Relaxed structures from a DFT study of W on Zr's site in free-standing monolayer 1T-ZrSe2

They can include metastable forms and reference structures, such as a clean host or a free molecule. Learned potentials proposed many of the starting structures, and made any amorphous part.

A slab (Se72WZr35, net moment 2 μB), relaxed in HSE06:
108
Lattice="22.7534 0 0 -11.3767 19.705 0 0 0 19" pbc="T T F"
Se 5.659 1.098 7.931
Se 9.477 1.101 7.926
Se 13.289 1.1 7.928
Se 17.104 1.097 7.933
Se 7.576 4.376 7.941
Se 11.381 4.38 7.939
Se 15.184 4.374 7.94
Se 5.679 7.658 7.948
Se 9.481 7.666 7.936
Se 13.279 7.665 7.933
Se 17.082 7.655 7.941
Se -3.783 10.942 7.93
Se 0.007 10.935 7.94
Se 3.793 10.944 7.943
Se 7.585 10.955 7.937
Se 11.379 10.958 7.925
Se 15.173 10.953 7.927
Se -5.688 14.239 7.915
Se -1.893 14.227 7.919
Se 1.908 14.226 7.926
Se 5.696 14.239 7.929
Se 9.486 14.256 7.916
Se 13.272 14.256 7.91
Se -7.588 17.546 7.908
Se -3.797 17.525 7.917
Se 0.006 17.522 7.917
Se 3.808 17.523 7.927
Se 7.592 17.543 7.916
Se 11.377 17.614 7.899
Se 1.802 1.045 7.967
Se 20.959 1.045 7.967
Se 0.005 4.337 7.973
Se 3.762 4.357 7.967
Se 18.998 4.356 7.965
Se -1.879 7.643 7.953
Se 1.89 7.645 7.957
Zr -9.513 16.489 9.444
Zr 9.522 16.489 9.449
Zr 3.789 0.003 9.494
Zr 7.584 0.002 9.482
Zr 11.377 0.002 9.481
Zr 15.169 0.001 9.488
Zr 18.963 0.003 9.495
W 22.749 0.001 9.501
Zr 5.678 3.292 9.503
Zr 9.481 3.291 9.5
Zr 13.284 3.292 9.501
Zr 17.086 3.293 9.503
Zr -3.772 6.547 9.51
Zr 0.004 6.543 9.534
Zr 3.778 6.544 9.514
Zr 7.582 6.576 9.495
Zr 11.38 6.576 9.497
Zr 15.179 6.577 9.491
Zr -1.893 9.842 9.503
Zr 1.902 9.842 9.512
Zr -5.683 9.855 9.489
Zr 5.692 9.853 9.503
Zr 9.483 9.868 9.489
Zr 13.278 9.867 9.486
Zr -3.795 13.135 9.486
Zr 0.003 13.133 9.485
Zr 3.802 13.133 9.502
Zr -7.596 13.162 9.477
Zr 7.603 13.162 9.489
Zr 11.38 13.166 9.467
Zr -5.701 16.419 9.475
Zr -1.896 16.418 9.468
Zr 1.905 16.417 9.473
Zr 5.71 16.418 9.49
Zr -1.854 3.219 9.551
Zr 1.863 3.219 9.552
Se -1.895 12.049 11.049
Se -5.693 12.054 11.04
Se 9.497 12.064 11.045
Se 13.27 12.065 11.039
Se -3.796 15.337 11.034
Se 0.001 15.334 11.035
Se 3.801 15.339 11.046
Se -7.607 15.355 11.022
Se 7.619 15.356 11.033
Se 11.382 15.374 11.027
Se -5.709 18.612 11.046
Se -1.899 18.61 11.038
Se 1.907 18.612 11.042
Se -9.57 18.665 11.026
Se 9.581 18.667 11.033
Se 0.002 2.098 11.101
Se 3.796 2.163 11.079
Se 7.584 2.182 11.052
Se 11.38 2.184 11.05
Se 15.177 2.184 11.054
Se 18.966 2.164 11.08
Se -1.892 5.454 11.084
Se 1.898 5.453 11.087
Se 5.693 5.466 11.068
Se 9.484 5.476 11.057
Se 13.28 5.478 11.056
Se 17.069 5.469 11.066
Se -3.792 8.758 11.058
Se 0.001 8.754 11.072
Se 3.798 8.755 11.067
Se 7.593 8.762 11.059
Se 11.382 8.769 11.05
Se 15.171 8.764 11.052
Se 1.898 12.049 11.057
Se 5.703 12.054 11.054
Se 5.721 18.616 11.054

A slab (Se72WZr35, charge +2), relaxed in rev-vdW-DF2:
108
Lattice="22.6628 0 0 -11.3314 19.6266 0 0 0 19" pbc="T T F"
Se 1.855 1.069 7.839
Se -0.007 10.884 7.85
Se -1.904 14.177 7.84
Se 1.896 14.177 7.85
Se 5.61 1.107 7.935
Se 9.418 1.112 7.911
Se 13.225 1.104 7.92
Se 18.913 4.321 7.949
Se 11.334 4.363 7.946
Se -1.918 7.593 7.895
Se 1.898 7.608 7.894
Se 5.665 7.596 7.919
Se 9.442 7.633 7.945
Se 16.993 7.618 7.934
Se -3.804 10.882 7.878
Se 3.8 10.897 7.877
Se 7.561 10.895 7.92
Se 11.335 10.926 7.949
Se 15.087 10.911 7.925
Se -5.708 14.16 7.874
Se 5.691 14.201 7.903
Se 13.186 14.217 7.916
Se -7.568 17.487 7.912
Se -3.782 17.473 7.873
Se 0.013 17.471 7.868
Se 3.817 17.46 7.903
Se 17.066 1.06 7.99
Se 0.029 4.318 7.951
Se 3.744 4.302 7.96
Se 7.544 4.356 7.956
Se 15.134 4.353 7.956
Se 13.218 7.631 7.95
Se 9.443 14.238 7.982
Se 7.633 17.492 8.013
Se 11.287 17.561 8.022
Se 20.875 1.014 8.066
W 0.258 0.075 9.279
Zr -0.026 6.572 9.449
Zr -1.895 9.833 9.443
Zr 1.877 9.809 9.437
Zr -3.761 13.073 9.429
Zr 0.02 13.091 9.411
Zr 3.776 13.069 9.446
Zr -5.644 16.324 9.414
Zr -1.889 16.344 9.422
Zr 1.877 16.363 9.442
Zr 7.624 0.011 9.487
Zr 11.368 0 9.489
Zr 15.14 0.014 9.5
Zr 9.442 3.287 9.535
Zr 13.211 3.272 9.526
Zr 16.99 3.255 9.549
Zr 20.75 3.291 9.549
Zr 7.567 6.533 9.537
Zr 11.349 6.548 9.531
Zr 15.107 6.532 9.535
Zr 18.872 6.546 9.533
Zr 3.818 6.588 9.496
Zr 5.677 9.841 9.496
Zr 9.438 9.798 9.523
Zr 13.206 9.821 9.534
Zr 16.983 9.796 9.512
Zr 7.576 13.095 9.491
Zr 11.303 13.085 9.539
Zr 15.116 13.054 9.511
Zr 5.631 16.337 9.499
Zr 13.242 16.304 9.497
Zr 5.66 3.273 9.566
Zr 1.894 3.391 9.622
Zr -7.431 19.584 9.568
Zr 9.389 16.391 9.707
Zr 7.577 19.577 9.709
Se 0.028 1.965 11.008
Se 0 8.733 11.037
Se -1.889 11.998 11.017
Se 1.872 12.002 11.02
Se -3.772 15.264 11.018
Se -0.004 15.252 11.014
Se -9.595 18.66 11.015
Se 3.767 2.152 11.115
Se 7.56 2.153 11.106
Se 11.339 2.16 11.095
Se 15.113 2.161 11.112
Se 9.435 5.447 11.119
Se 13.218 5.448 11.117
Se -1.857 5.456 11.103
Se 1.846 5.466 11.133
Se 5.647 5.466 11.114
Se 17.003 5.45 11.116
Se -3.759 8.735 11.074
Se 3.743 8.718 11.067
Se 7.543 8.738 11.097
Se 11.326 8.727 11.115
Se 15.118 8.732 11.104
Se -5.656 12.024 11.064
Se 5.631 11.987 11.066
Se 9.429 12.011 11.107
Se 13.224 12.008 11.103
Se 7.506 15.229 11.145
Se -7.543 15.311 11.07
Se 3.763 15.258 11.051
Se 11.401 15.29 11.13
Se -5.678 18.488 11.101
Se -1.909 18.507 11.056
Se 1.866 18.509 11.063
Se 5.619 18.512 11.146
Se 9.554 18.581 11.133
Se 18.922 2.217 11.161

A slab (Se72WZr35, charge +1, net moment 1 μB), relaxed in r2SCAN+rVV10:
108
Lattice="22.7573 0 0 -11.3786 19.7084 0 0 0 19" pbc="T T F"
Se 20.959 1.019 7.943
Se 1.82 1.051 7.922
Se 9.46 1.107 7.939
Se 13.27 1.099 7.927
Se 17.1 1.081 7.923
Se 0.05 4.344 7.933
Se 15.177 4.371 7.929
Se 18.988 4.356 7.908
Se -1.9 7.646 7.9
Se 1.906 7.645 7.919
Se 5.689 7.639 7.938
Se 13.269 7.661 7.933
Se 17.07 7.654 7.919
Se -3.801 10.945 7.9
Se -0.004 10.941 7.894
Se 3.806 10.945 7.91
Se 7.587 10.943 7.927
Se 11.374 10.959 7.93
Se 15.163 10.957 7.92
Se -5.708 14.24 7.902
Se -1.905 14.235 7.894
Se 1.9 14.237 7.897
Se 5.699 14.243 7.912
Se 9.486 14.269 7.924
Se 13.266 14.266 7.911
Se -3.805 17.537 7.92
Se 0.003 17.532 7.911
Se 3.805 17.522 7.912
Se 7.605 17.529 7.926
Se -7.592 17.581 7.936
Se 11.362 17.641 7.944
Se 5.628 1.098 7.976
Se 3.767 4.326 7.975
Se 7.569 4.369 7.974
Se 11.372 4.376 7.951
Se 9.476 7.66 7.95
W 0.18 0.104 9.379
Zr 20.873 3.243 9.448
Zr 13.244 16.454 9.45
Zr 7.632 0.003 9.494
Zr 15.2 0.005 9.472
Zr 9.487 3.296 9.53
Zr 13.28 3.287 9.504
Zr 17.078 3.27 9.478
Zr -0.032 6.584 9.461
Zr 3.818 6.607 9.493
Zr 7.598 6.568 9.529
Zr 11.393 6.577 9.509
Zr 15.181 6.567 9.488
Zr 18.965 6.552 9.489
Zr 17.06 9.85 9.48
Zr -1.906 9.86 9.464
Zr 1.891 9.857 9.454
Zr 5.701 9.88 9.494
Zr 9.487 9.857 9.504
Zr 13.277 9.864 9.489
Zr -3.793 13.129 9.465
Zr 0.007 13.143 9.451
Zr 3.795 13.14 9.467
Zr 15.157 13.148 9.491
Zr 7.603 13.16 9.472
Zr 11.371 13.155 9.48
Zr -5.694 16.389 9.462
Zr -1.898 16.417 9.455
Zr 1.898 16.425 9.468
Zr 5.689 16.424 9.477
Zr 9.482 16.469 9.522
Zr 0.029 19.706 9.495
Zr 7.627 19.687 9.521
Zr 5.691 3.286 9.568
Zr 1.902 3.376 9.596
Zr -7.503 19.669 9.6
Se 0.002 2.039 11.021
Se 19.007 2.189 11.048
Se -1.884 5.444 11.029
Se 17.079 5.46 11.048
Se -3.787 8.754 11.034
Se -0.002 8.754 11.027
Se -1.897 12.043 11.025
Se 1.89 12.043 11.024
Se -5.69 12.051 11.035
Se 5.686 12.051 11.044
Se 13.268 12.06 11.049
Se -3.799 15.329 11.028
Se -0.003 15.324 11.024
Se 3.796 15.33 11.036
Se -7.606 15.355 11.031
Se 11.398 15.365 11.049
Se 1.902 18.607 11.045
Se -9.613 18.691 11.022
Se 9.609 18.687 10.983
Se 3.772 2.179 11.106
Se 7.592 2.169 11.091
Se 11.391 2.179 11.069
Se 15.196 2.18 11.051
Se 1.864 5.48 11.099
Se 5.674 5.49 11.091
Se 9.485 5.476 11.088
Se 13.286 5.474 11.066
Se 3.773 8.756 11.052
Se 7.582 8.775 11.069
Se 11.383 8.769 11.066
Se 15.176 8.761 11.05
Se 9.484 12.069 11.051
Se 7.594 15.34 11.054
Se -5.7 18.583 11.101
Se -1.91 18.598 11.052
Se 5.704 18.616 11.053

A slab (Se72WZr35, charge +1, net moment 1 μB), relaxed in rev-vdW-DF2:
108
Lattice="22.6628 0 0 -11.3314 19.6266 0 0 0 19" pbc="T T F"
Se 1.753 1.006 7.946
Se 5.641 1.126 7.878
Se 9.42 1.112 7.934
Se 13.209 1.107 7.945
Se 16.994 1.093 7.933
Se 0.027 4.318 7.928
Se 3.753 4.332 7.948
Se 18.881 4.362 7.933
Se -1.895 7.602 7.929
Se 1.87 7.619 7.925
Se 5.66 7.624 7.941
Se 16.976 7.634 7.945
Se -3.784 10.883 7.912
Se 0 10.896 7.91
Se 3.78 10.902 7.924
Se 7.558 10.913 7.942
Se 15.077 10.912 7.934
Se -5.686 14.154 7.887
Se -1.894 14.178 7.888
Se 1.895 14.178 7.91
Se 5.668 14.198 7.926
Se 9.456 14.208 7.948
Se 13.177 14.179 7.878
Se 7.605 17.444 7.927
Se -7.569 17.454 7.865
Se -3.769 17.473 7.887
Se 0.015 17.462 7.912
Se 3.8 17.465 7.931
Se 11.335 17.603 7.947
Se 20.876 1.031 7.977
Se 7.552 4.358 7.956
Se 11.327 4.373 7.971
Se 15.113 4.359 7.961
Se 9.438 7.635 7.96
Se 13.207 7.63 7.971
Se 11.333 10.907 7.956
Zr 3.859 0.039 9.406
Zr 13.226 16.265 9.407
Zr -5.674 16.361 9.417
Zr 11.363 0.007 9.512
Zr 18.924 0.035 9.467
Zr 20.763 3.218 9.467
Zr 5.643 3.301 9.537
Zr 13.208 3.265 9.545
Zr 16.976 3.284 9.541
Zr -3.748 6.514 9.535
Zr -0.008 6.532 9.517
Zr 3.767 6.522 9.497
Zr 7.551 6.559 9.532
Zr 15.106 6.554 9.546
Zr -1.893 9.82 9.491
Zr 1.891 9.795 9.506
Zr 5.649 9.823 9.516
Zr 9.426 9.806 9.532
Zr 17.006 9.78 9.512
Zr -7.524 13.041 9.505
Zr -3.763 13.092 9.466
Zr 0.026 13.07 9.482
Zr 3.794 13.09 9.506
Zr 7.567 13.104 9.499
Zr 11.293 13.088 9.538
Zr -1.889 16.338 9.466
Zr 1.881 16.357 9.492
Zr 5.671 16.366 9.518
Zr -3.724 19.623 9.505
Zr 3.816 19.617 9.536
Zr 1.829 3.239 9.562
Zr 9.422 3.286 9.557
Zr 11.344 6.535 9.563
Zr 13.196 9.825 9.557
Zr 9.444 16.424 9.56
W -11.12 19.505 9.604
Se -7.578 15.331 11.042
Se -3.793 15.274 11.039
Se -5.735 18.523 11.043
Se -0.024 2.057 11.072
Se 3.772 2.112 11.085
Se 7.535 2.164 11.101
Se 11.333 2.165 11.118
Se 15.119 2.179 11.118
Se 18.919 2.162 11.095
Se -1.892 5.423 11.093
Se 1.872 5.417 11.105
Se 5.632 5.45 11.113
Se 17.004 5.443 11.118
Se 9.418 5.454 11.131
Se 13.213 5.456 11.135
Se -3.778 8.741 11.094
Se -0.003 8.711 11.083
Se 3.763 8.717 11.091
Se 7.542 8.73 11.115
Se 11.317 8.742 11.131
Se 15.123 8.729 11.118
Se -5.673 12.034 11.081
Se -1.896 11.998 11.062
Se 1.876 12.001 11.077
Se 5.663 12.007 11.092
Se 9.428 12.023 11.114
Se 13.225 12.018 11.102
Se -0.008 15.269 11.063
Se 3.786 15.274 11.084
Se 7.577 15.296 11.105
Se 11.388 15.303 11.086
Se -1.926 18.522 11.081
Se 1.872 18.527 11.095
Se -9.515 18.578 11.115
Se 5.69 18.554 11.095
Se 9.539 18.618 11.071

A slab (Se72WZr35, net moment 2 μB), relaxed in rev-vdW-DF2:
108
Lattice="22.6628 0 0 -11.3314 19.6266 0 0 0 19" pbc="T T F"
Se 1.789 1.028 7.887
Se 5.637 1.092 7.891
Se 9.437 1.088 7.917
Se 13.235 1.095 7.93
Se 17.038 1.073 7.937
Se -0.008 4.331 7.899
Se 3.743 4.342 7.902
Se 18.894 4.349 7.922
Se 7.543 4.357 7.915
Se 11.328 4.367 7.93
Se 15.12 4.355 7.933
Se -1.887 7.613 7.913
Se 1.879 7.631 7.906
Se 5.662 7.628 7.917
Se 9.443 7.641 7.928
Se 13.221 7.631 7.939
Se 16.99 7.64 7.925
Se -3.783 10.895 7.91
Se -0.003 10.906 7.907
Se 3.781 10.91 7.916
Se 7.554 10.922 7.929
Se 11.336 10.919 7.939
Se 15.083 10.923 7.924
Se -5.678 14.17 7.907
Se -1.888 14.191 7.905
Se 1.902 14.182 7.917
Se 5.681 14.203 7.929
Se 9.463 14.21 7.949
Se 13.192 14.217 7.917
Se -7.591 17.43 7.886
Se 0.005 17.45 7.916
Se -3.791 17.457 7.898
Se 3.797 17.457 7.929
Se 7.607 17.457 7.939
Se 11.319 17.564 7.912
Se 20.882 1.036 7.955
Zr 3.682 0.01 9.43
Zr 7.519 -0.001 9.494
Zr 11.315 0.006 9.5
Zr 18.938 0.022 9.516
Zr -1.855 3.211 9.499
Zr 1.844 3.236 9.489
Zr 5.639 3.245 9.477
Zr 13.227 3.248 9.508
Zr 9.43 3.272 9.497
Zr 17.006 3.278 9.509
Zr -3.758 6.51 9.501
Zr -0.01 6.536 9.492
Zr 3.769 6.513 9.48
Zr 7.529 6.539 9.498
Zr 11.329 6.529 9.518
Zr 15.093 6.548 9.516
Zr -5.648 9.782 9.501
Zr -1.885 9.829 9.487
Zr 1.904 9.795 9.494
Zr 5.668 9.831 9.502
Zr 9.437 9.801 9.504
Zr 13.206 9.831 9.529
Zr -7.538 13.057 9.501
Zr -3.785 13.104 9.474
Zr 0.013 13.08 9.484
Zr 3.783 13.096 9.505
Zr 7.573 13.114 9.508
Zr 11.296 13.103 9.529
Zr -9.416 16.308 9.502
Zr -5.663 16.395 9.471
Zr -1.875 16.354 9.497
Zr 1.904 16.375 9.504
Zr 5.702 16.365 9.524
W -11.262 19.508 9.5
Zr 3.806 19.619 9.521
Zr 9.482 16.444 9.565
Se -0.008 2.06 11.047
Se -5.708 18.537 11.05
Se 3.742 2.137 11.062
Se 7.522 2.182 11.073
Se 11.324 2.18 11.086
Se 15.116 2.188 11.095
Se 18.917 2.174 11.102
Se -1.882 5.437 11.078
Se 1.883 5.409 11.065
Se 5.646 5.44 11.072
Se 9.43 5.443 11.085
Se 17.013 5.441 11.089
Se 13.219 5.456 11.096
Se -3.779 8.733 11.078
Se 0 8.709 11.069
Se 3.766 8.712 11.071
Se 7.548 8.721 11.086
Se 11.317 8.731 11.098
Se 15.119 8.723 11.093
Se -5.67 12.026 11.078
Se -1.888 11.993 11.063
Se 1.886 12 11.072
Se 5.67 11.998 11.084
Se 9.44 12.011 11.103
Se 13.23 12.002 11.095
Se -7.576 15.31 11.085
Se -3.793 15.269 11.062
Se -0.008 15.27 11.074
Se 3.787 15.273 11.087
Se 7.569 15.292 11.108
Se 11.361 15.289 11.114
Se -1.905 18.546 11.072
Se 1.895 18.537 11.085
Se -9.537 18.608 11.088
Se 5.699 18.556 11.1
Se 9.549 18.589 11.112

A slab (Se72WZr35, charge -1, net moment 3 μB), relaxed in rev-vdW-DF2:
108
Lattice="22.6628 0 0 -11.3314 19.6266 0 0 0 19" pbc="T T F"
Se 1.797 1.038 7.896
Se 20.866 1.038 7.897
Se 5.629 1.079 7.918
Se 9.432 1.086 7.922
Se 13.23 1.087 7.923
Se 17.033 1.079 7.92
Se 0 4.325 7.91
Se 3.749 4.335 7.919
Se 18.914 4.335 7.921
Se 7.541 4.353 7.918
Se 11.332 4.36 7.924
Se 15.123 4.353 7.92
Se -1.88 7.615 7.92
Se 1.879 7.615 7.92
Se 5.656 7.625 7.921
Se 9.442 7.632 7.922
Se 13.221 7.631 7.922
Se 17.006 7.625 7.922
Se -3.776 10.903 7.917
Se 0 10.895 7.917
Se 3.777 10.903 7.917
Se 7.556 10.914 7.919
Se 11.332 10.919 7.915
Se 15.108 10.914 7.919
Se -5.675 14.191 7.918
Se -1.896 14.179 7.917
Se 1.895 14.179 7.916
Se 5.675 14.191 7.917
Se 9.45 14.212 7.915
Se 13.212 14.213 7.915
Se -3.795 17.446 7.919
Se 0 17.446 7.918
Se 3.796 17.447 7.919
Se -7.585 17.465 7.908
Se 7.586 17.465 7.908
Se 11.331 17.552 7.895
W 0 0 9.5
Zr 3.681 0 9.499
Zr 7.512 0.001 9.5
Zr 11.331 0 9.5
Zr 15.151 0 9.501
Zr 18.981 0.001 9.501
Zr -1.842 3.188 9.502
Zr 1.84 3.188 9.501
Zr 5.633 3.252 9.489
Zr 9.432 3.262 9.496
Zr 13.229 3.261 9.497
Zr 17.028 3.253 9.491
Zr -3.756 6.506 9.501
Zr 0 6.505 9.512
Zr 3.756 6.506 9.5
Zr 7.541 6.538 9.494
Zr 11.332 6.543 9.506
Zr 15.122 6.538 9.496
Zr -5.666 9.813 9.498
Zr -1.891 9.8 9.502
Zr 1.891 9.799 9.502
Zr 5.665 9.813 9.497
Zr 9.44 9.827 9.492
Zr 13.223 9.828 9.492
Zr -7.575 13.122 9.497
Zr -3.79 13.089 9.501
Zr 0.001 13.084 9.487
Zr 3.791 13.089 9.5
Zr 7.576 13.121 9.497
Zr 11.332 13.122 9.484
Zr -9.492 16.439 9.498
Zr -5.699 16.375 9.51
Zr -1.9 16.364 9.502
Zr 1.898 16.365 9.502
Zr 5.697 16.374 9.51
Zr 9.49 16.439 9.498
Se 0 2.073 11.105
Se 3.746 2.162 11.092
Se 7.537 2.18 11.08
Se 11.331 2.181 11.08
Se 15.126 2.18 11.081
Se 18.917 2.162 11.093
Se -1.881 5.415 11.083
Se 1.881 5.414 11.082
Se 5.657 5.437 11.08
Se 9.436 5.448 11.079
Se 13.226 5.449 11.079
Se 17.005 5.437 11.081
Se -3.775 8.713 11.076
Se 0 8.708 11.08
Se 3.776 8.713 11.076
Se 7.556 8.723 11.077
Se 11.331 8.731 11.077
Se 15.108 8.723 11.078
Se -5.675 12.001 11.075
Se -1.889 11.994 11.072
Se 1.889 11.994 11.072
Se 5.674 12.001 11.074
Se 9.452 12.009 11.076
Se 13.21 12.009 11.076
Se -7.583 15.29 11.079
Se -3.79 15.272 11.079
Se 0 15.264 11.072
Se 3.791 15.272 11.079
Se 7.583 15.29 11.079
Se 11.332 15.301 11.088
Se -5.702 18.547 11.081
Se -1.899 18.539 11.077
Se 1.898 18.539 11.077
Se 5.702 18.547 11.081
Se -9.534 18.588 11.103
Se 9.534 18.588 11.103
